Relaxed surfaces of SnZnSi3O15Ga4 (P21/m)

Miller indices refer to the conventional cell with roughly a = 8.2 Å, b = 6.0 Å, c = 13.9 Å, beta = 119.8°. A slab's termination, or an adsorbate's site, needn't be the most stable one. Unless it was free, the lattice is the bulk crystal's, which may come from another functional.

A (001) slab (8 Ga, 30 O, 6 Si, 2 Sn and 2 Zn atoms), relaxed in r2SCAN:
48
Lattice="6.0392 0 0 0 8.1276 0 0 0 26.3655" pbc="T T F"
O 3.156 5.086 7.195
O 5.903 5.086 7.195
Ga 1.51 4.981 7.945
Si 4.529 4.871 8.009
O 4.529 3.246 8.498
O 1.51 3.198 8.635
O 4.529 0.887 9.229
Ga 3.038 2.197 9.184
Ga 6.021 2.197 9.184
O 1.51 6.298 9.24
O 1.51 0.876 9.429
O 4.529 5.743 9.394
Ga 4.529 7.371 10.066
Si 1.51 7.543 10.181
O 3.172 2.771 10.989
O 5.887 2.771 10.989
O 0.125 7.536 11.135
O 2.895 7.536 11.135
Si 4.529 2.802 11.902
Zn 1.51 3.048 11.99
O 4.529 1.284 12.655
O 1.51 1.248 12.925
O 4.529 3.884 13.005
Sn 0 0 13.183
Sn 3.02 0 13.183
O 1.51 4.243 13.36
O 4.529 6.88 13.44
O 1.51 6.844 13.71
Zn 4.529 5.08 14.375
Si 1.51 5.326 14.463
O 3.144 0.592 15.231
O 5.914 0.592 15.231
O 0.153 5.356 15.376
O 2.867 5.356 15.376
Si 4.529 0.584 16.185
Ga 1.51 0.757 16.3
O 4.529 7.252 16.937
O 1.51 2.385 16.971
O 4.529 1.83 17.126
O 1.51 7.241 17.136
Ga 0.018 5.931 17.182
Ga 3.001 5.931 17.182
O 4.529 4.93 17.73
O 1.51 4.882 17.868
Ga 4.529 3.147 18.42
Si 1.51 3.257 18.357
O 0.137 3.041 19.17
O 2.883 3.041 19.17

A (001) slab (8 Ga, 30 O, 6 Si, 2 Sn and 2 Zn atoms), relaxed in r2SCAN with the first 21 atoms held:
48
Lattice="6.0392 0 0 0 8.1276 0 0 0 26.2232" pbc="T T F"
O 1.51 2.242 11.01
O 1.51 7.174 11.026
O 4.529 1.613 11.238
Ga 3.022 5.909 11.196
Ga 6.036 5.909 11.196
O 4.529 4.711 11.477
O 1.51 4.761 11.791
Ga 4.529 3.075 12.288
Si 1.51 3.199 12.284
O 0.145 2.973 13.183
O 2.874 2.973 13.183
O 3.165 6.5 13.162
O 5.894 6.5 13.162
Si 4.529 6.275 14.06
Ga 1.51 6.398 14.057
O 4.529 4.712 14.553
O 1.51 4.763 14.867
Ga 0.003 3.564 15.149
Ga 3.017 3.564 15.149
O 1.51 7.86 15.106
O 4.529 2.3 15.318
Sn 0.013 0.141 7.033
Sn 3.007 0.141 7.033
O 1.51 4.221 7.214
O 4.529 6.912 7.259
O 1.51 6.909 7.639
Si 1.51 5.304 8.317
Zn 4.529 5.514 8.57
O 3.149 0.657 9.173
O 5.91 0.657 9.173
O 0.192 5.335 9.326
O 2.827 5.335 9.326
Si 4.529 0.528 10.104
Ga 1.51 0.658 10.209
O 4.529 7.118 10.664
O 4.529 7.18 15.335
O 1.51 2.338 15.675
Ga 4.529 0.665 16.093
Si 1.51 0.774 16.4
O 0.021 0.473 17.055
O 2.999 0.473 17.055
O 3.181 4.093 17.085
O 5.877 4.093 17.085
Zn 1.51 3.338 17.726
Si 4.529 4.28 17.954
O 1.51 1.482 18.076
O 4.529 5.29 19.228
O 4.529 3.706 19.482
